Relaxed surfaces of MgO2 (Pnnm)

Miller indices refer to the conventional cell with roughly a = 3.9 Å, b = 4.8 Å, c = 3.0 Å. A slab's termination, or an adsorbate's site, needn't be the most stable one. Unless it was free, the lattice is the bulk crystal's, which may come from another functional.

A (101) slab (10 Mg and 20 O atoms), relaxed in r2SCAN+rVV10:
30
Lattice="4.8178 0 0 0 4.9158 0 0 0 24.702" pbc="T T F"
O 4.346 0 7.196
O 2.881 2.458 7.196
Mg 4.785 1.919 7.61
Mg 2.442 4.377 7.61
O 1.958 1.483 7.847
O 0.451 3.941 7.847
O 4.371 1.942 9.603
O 2.856 4.4 9.603
Mg 2.4 1.473 9.93
Mg 0.009 3.931 9.93
O 0.444 1.001 10.321
O 1.965 3.459 10.321
O 2.846 1.43 11.972
O 4.38 3.888 11.972
Mg 0 0.967 12.351
Mg 2.409 3.425 12.351
O 1.971 0.503 12.73
O 0.438 2.961 12.73
O 4.374 0.932 14.381
O 2.852 3.39 14.381
Mg 2.418 0.461 14.772
Mg 4.809 2.919 14.772
O 1.962 2.45 15.099
O 0.447 4.908 15.099
O 2.86 0.451 16.855
O 4.367 2.909 16.855
Mg 0.033 0.015 17.092
Mg 2.376 2.473 17.092
O 0.472 1.934 17.506
O 1.937 4.392 17.506

A (010) slab (6 Mg and 12 O atoms), relaxed in r2SCAN+rVV10:
18
Lattice="3.1048 0 0 0 3.8113 0 0 0 27.2451" pbc="T T F"
O 1.552 1.209 7.186
Mg 0 0.021 7.67
O 1.552 2.486 7.956
O 0 0.618 9.601
Mg 1.552 1.927 9.991
O 0 3.22 10.452
O 1.552 1.326 11.972
Mg 0 0.016 12.42
O 1.552 2.516 12.857
O 0 0.611 14.388
Mg 1.552 1.921 14.825
O 0 3.232 15.273
O 1.552 1.315 16.793
Mg 0 0.021 17.254
O 1.552 2.524 17.644
O 0 0.58 19.289
Mg 1.552 1.927 19.575
O 0 3.114 20.059

A (110) slab (20 Mg and 40 O atoms), relaxed in r2SCAN+rVV10 with the first 26 atoms held:
60
Lattice="6.1431 0 0 0 6.2095 0 0 0 29.2654" pbc="T T F"
O 5.936 1.552 11.631
O 5.936 4.657 11.631
Mg 0.951 0 12.385
Mg 4.022 1.552 12.385
Mg 0.951 3.105 12.385
Mg 4.022 4.657 12.385
O 2.108 1.552 13.138
O 2.108 4.657 13.138
O 4.489 0 13.684
O 4.489 3.105 13.684
O 5.92 0 14.074
O 5.92 3.105 14.074
O 2.158 1.552 14.62
O 2.158 4.657 14.62
Mg 3.315 0 15.374
Mg 0.244 1.552 15.374
Mg 3.315 3.105 15.374
Mg 0.244 4.657 15.374
O 4.473 1.552 16.127
O 4.473 4.657 16.127
O 0.711 0 16.674
O 0.711 3.105 16.674
O 2.141 0 17.063
O 2.141 3.105 17.063
O 4.522 1.552 17.609
O 4.522 4.657 17.609
O 3.277 4.657 7.291
O 5.935 3.681 7.715
O 5.935 5.633 7.715
O 1.032 3.433 7.98
O 1.032 5.881 7.98
O 3.505 4.657 8.581
O 3.626 1.552 8.69
Mg 1.849 1.552 9.347
Mg 4.668 0.091 9.376
Mg 4.668 3.014 9.376
Mg 1.629 4.657 9.564
O 6.004 1.552 10.126
O 5.813 4.657 10.153
O 2.117 0.016 10.71
O 2.117 3.089 10.71
O 3.542 3.137 11.108
O 3.542 6.178 11.108
Mg 5.728 3.149 18.321
Mg 5.728 6.165 18.321
Mg 2.611 1.552 18.384
Mg 2.508 4.657 18.401
O 0.654 4.657 19.103
O 0.683 1.552 19.274
O 3.123 3.156 19.732
O 3.123 6.159 19.732
O 4.571 3.162 20.088
O 4.571 6.153 20.088
Mg 5.807 4.657 20.725
O 0.635 1.552 20.783
Mg 4.73 1.552 21.197
Mg 2.057 0.098 21.487
Mg 2.057 3.007 21.487
O 1.152 4.657 21.927
O 3.119 1.552 22.183

A (211) slab (14 Mg and 28 O atoms), relaxed in r2SCAN+rVV10 with the first 14 atoms held:
42
Lattice="5.7316 0 0 2.3679 6.463 0 0 0 24.8119" pbc="T T F"
O 5.207 6.412 10.532
O 4.763 3.566 10.814
O 4.023 2.477 11.496
O 5.947 6.094 11.777
Mg 5.234 0.844 11.924
Mg 6.418 4.076 11.924
O 1.157 2.057 12.071
O 3.081 5.674 12.353
O 2.341 4.585 13.035
O 1.897 1.739 13.316
Mg 3.552 2.952 13.463
Mg 4.736 6.183 13.463
O 5.207 4.165 13.61
O 4.763 1.318 13.892
O 7.813 6.127 7.104
Mg 1.304 0.639 7.442
O 2.612 2.247 7.372
Mg 2.463 4.29 7.483
O 4.922 5.605 7.655
O 4.131 4.647 8.466
O 3.478 1.894 8.561
Mg 6.537 6.325 8.603
Mg 5.191 3.039 8.963
O 6.843 4.261 9.005
O 0.704 1.456 9.229
O 5.675 0.394 9.945
O 1.913 3.956 10.221
Mg 2.374 1.942 10.372
Mg 3.563 5.21 10.394
O 4.034 0.219 14.553
O 6 3.845 14.81
Mg 1.894 5.09 14.97
Mg 6.346 1.801 15.159
O 3.59 6.247 15.216
O 3.033 3.473 15.48
O 2.316 2.399 16.093
O 4.463 5.889 16.334
Mg 3.578 0.844 16.453
Mg 4.787 3.863 16.48
O 5.094 1.965 16.675
O 7.132 5.427 17.032
O 6.476 4.456 17.61

A (211) slab (14 Mg and 28 O atoms), relaxed in r2SCAN+rVV10 with the first 14 atoms held:
42
Lattice="5.7316 0 0 2.3679 6.463 0 0 0 24.8119" pbc="T T F"
O 5.207 6.412 10.532
O 4.763 3.566 10.814
O 4.023 2.477 11.496
O 5.947 6.094 11.777
Mg 5.234 0.844 11.924
Mg 6.418 4.076 11.924
O 1.157 2.057 12.071
O 3.081 5.674 12.353
O 2.341 4.585 13.035
O 1.897 1.739 13.316
Mg 3.552 2.952 13.463
Mg 4.736 6.183 13.463
O 5.207 4.165 13.61
O 4.763 1.318 13.892
O 7.812 6.126 7.107
Mg 1.305 0.639 7.445
O 2.612 2.245 7.371
Mg 2.461 4.287 7.485
O 4.922 5.605 7.653
O 4.131 4.648 8.466
O 3.477 1.893 8.561
Mg 6.534 6.324 8.608
Mg 5.189 3.038 8.965
O 6.841 4.26 9.004
O 0.703 1.456 9.229
O 5.674 0.393 9.944
O 1.913 3.955 10.219
Mg 2.374 1.941 10.374
Mg 3.563 5.21 10.398
O 4.039 0.216 14.552
O 5.995 3.846 14.812
Mg 1.893 5.08 14.981
Mg 6.351 1.803 15.158
O 3.579 6.246 15.207
O 3.038 3.467 15.463
O 2.327 2.379 16.076
O 4.448 5.892 16.323
Mg 3.582 0.84 16.459
Mg 4.773 3.861 16.475
O 5.1 1.969 16.675
O 7.051 5.464 17.016
O 6.43 4.488 17.632

A (321) slab (20 Mg and 40 O atoms), relaxed in r2SCAN+rVV10:
60
Lattice="6.8831 0 0 -0.5713 7.8386 0 0 0 24.5647" pbc="T T F"
O 1.302 4.218 7.249
O -0.111 7.093 7.15
Mg 2.044 0.157 7.727
Mg 5.83 0.288 7.689
O 3.893 0.986 7.806
O 2.43 3.847 7.783
O -0.104 1.897 8.291
O 5.229 4.433 8.254
Mg -0.026 5.509 8.346
Mg 3.681 5.37 8.78
O 1.083 1.384 8.947
O 1.929 6.417 8.931
O 3.902 1.681 9.134
O 4.714 7.056 9.335
Mg 5.611 2.991 9.511
Mg 2.217 2.853 9.678
O 0.516 4.001 9.981
O 5.981 6.594 9.954
O 1.943 7.049 10.279
O 3.264 4.395 10.477
Mg 0.769 0.315 10.715
Mg 4.245 0.337 10.687
O 5.956 1.45 11.038
O 4.562 3.966 11.032
O 0.521 4.507 11.365
O 1.909 1.862 11.458
Mg 5.688 5.582 11.727
Mg 2.237 5.594 11.777
O 3.191 1.434 12.061
O 3.98 6.678 12.12
O 6.001 1.93 12.445
O -0.094 7.174 12.504
Mg 0.86 3.013 12.788
Mg 4.293 3.026 12.838
O 1.188 6.746 13.106
O 2.577 4.101 13.2
O 5.418 4.641 13.533
O 4.025 7.158 13.527
Mg 2.9 0.454 13.849
Mg 6.307 0.432 13.878
O -0.166 4.212 14.087
O 1.155 1.558 14.286
O 4 2.014 14.611
O 2.581 4.607 14.583
Mg 0.881 5.755 14.887
Mg 4.369 5.617 15.053
O 5.266 1.551 15.229
O 6.078 6.926 15.431
O 1.169 2.191 15.634
O 2.014 7.224 15.618
Mg 6.3 3.237 15.785
Mg 3.124 3.099 16.218
O 4.752 4.175 16.311
O 3.201 6.71 16.274
Mg 1.625 0.612 16.837
O 0.668 4.76 16.782
O 6.088 7.622 16.759
Mg 4.722 0.481 16.876
O 1.796 4.39 17.315
O 3.208 1.514 17.414

A (211) slab (28 Mg and 56 O atoms), relaxed in r2SCAN+rVV10:
84
Lattice="6.8831 0 0 2.9395 10.7635 0 0 0 25.0932" pbc="T T F"
O 5.008 0.648 6.835
Mg 6.671 10.185 7.444
O 7.142 3.539 7.536
O 4.006 3.692 7.478
O 5.221 8.906 7.532
Mg 9.313 10.353 7.599
O 6.045 3.846 8.235
O 3.983 9.309 8.238
Mg 4.89 2.015 8.295
O 8.031 8.93 8.395
O 3.164 3.399 8.513
Mg 1.393 2.35 8.825
Mg 2.766 7.669 8.828
Mg 6.285 7.656 8.799
O 6.691 1.135 8.872
O 4.543 6.679 8.924
O 3.658 0.546 9.119
O 1.736 6.008 9.146
O 2.407 0.909 9.818
O 7.334 6.288 9.812
O 6.537 0.31 10.098
O 4.53 5.778 10.102
Mg 6.179 4.615 10.216
Mg 2.833 4.669 10.195
Mg 7.717 9.933 10.253
Mg 4.289 9.961 10.281
O 1.083 3.547 10.384
O 5.989 8.866 10.43
O 5.111 2.871 10.563
O 3.139 8.307 10.723
O 3.872 3.246 11.305
O 8.738 8.599 11.397
O 1.023 2.672 11.581
Mg 6.153 1.538 11.736
O 5.932 8.049 11.664
Mg 2.754 1.546 11.753
Mg 4.199 6.907 11.795
Mg 7.629 6.881 11.803
O 4.442 0.381 11.915
O 2.47 5.786 11.931
O 6.506 5.189 12.184
O 4.569 10.6 12.231
O 0.323 0.148 12.862
O 5.269 5.559 12.909
O 2.422 4.962 13.162
O 7.333 10.367 13.178
Mg 7.576 3.841 13.298
Mg 4.146 3.867 13.29
Mg 9.021 9.202 13.341
O 5.843 2.7 13.429
Mg 5.622 9.21 13.357
O 3.869 8.076 13.512
O 3.037 2.149 13.696
O 7.903 7.503 13.789
O 1.753 2.441 14.37
O 6.664 7.877 14.53
O 5.786 1.882 14.663
O 3.809 7.201 14.71
Mg 0.603 0.787 14.812
Mg 4.059 0.815 14.84
Mg 2.059 6.079 14.898
Mg 5.596 6.133 14.877
O 7.245 4.97 14.991
O 5.239 10.438 14.995
O 4.441 4.46 15.281
O 9.369 9.839 15.275
O 3.156 4.74 15.947
O 8.117 10.202 15.974
O 7.232 4.07 16.17
O 5.085 9.613 16.221
Mg 2.126 3.079 16.265
Mg 5.49 3.092 16.294
Mg 3.499 8.398 16.269
O 8.611 7.35 16.58
O 3.744 1.818 16.698
Mg 6.885 8.733 16.799
O 0.909 1.439 16.855
O 5.73 6.902 16.858
Mg 2.462 0.395 17.494
Mg 5.104 0.563 17.649
O 6.554 1.842 17.561
O 7.77 7.056 17.615
O 4.633 7.209 17.557
O 6.767 10.1 18.258

A (110) slab (10 Mg and 20 O atoms), relaxed in r2SCAN+rVV10 with the first 12 atoms held:
30
Lattice="3.1048 0 0 0 6.1431 0 0 0 28.7191" pbc="T T F"
Mg 0 0.951 11.838
Mg 1.552 4.022 11.838
O 1.552 2.108 12.592
O 0 4.489 13.138
O 0 5.92 13.527
O 1.552 2.158 14.074
Mg 1.552 0.244 14.827
Mg 0 3.315 14.827
O 1.552 4.473 15.581
O 0 0.711 16.127
O 0 2.141 16.516
O 1.552 4.522 17.063
O 0 6.098 7.125
O 0 1.179 7.507
O 1.552 3.626 8.227
Mg 0 4.656 8.759
Mg 1.552 1.834 8.903
O 1.552 5.967 9.575
O 0 2.134 10.203
O 0 3.554 10.592
O 1.552 5.949 11.047
Mg 1.552 2.583 17.816
Mg 0 5.703 17.804
O 1.552 0.661 18.716
O 0 3.072 19.047
O 0 4.504 19.408
O 1.552 0.654 20.229
Mg 1.552 4.766 20.601
Mg 0 2.182 20.915
O 1.552 3.145 21.536
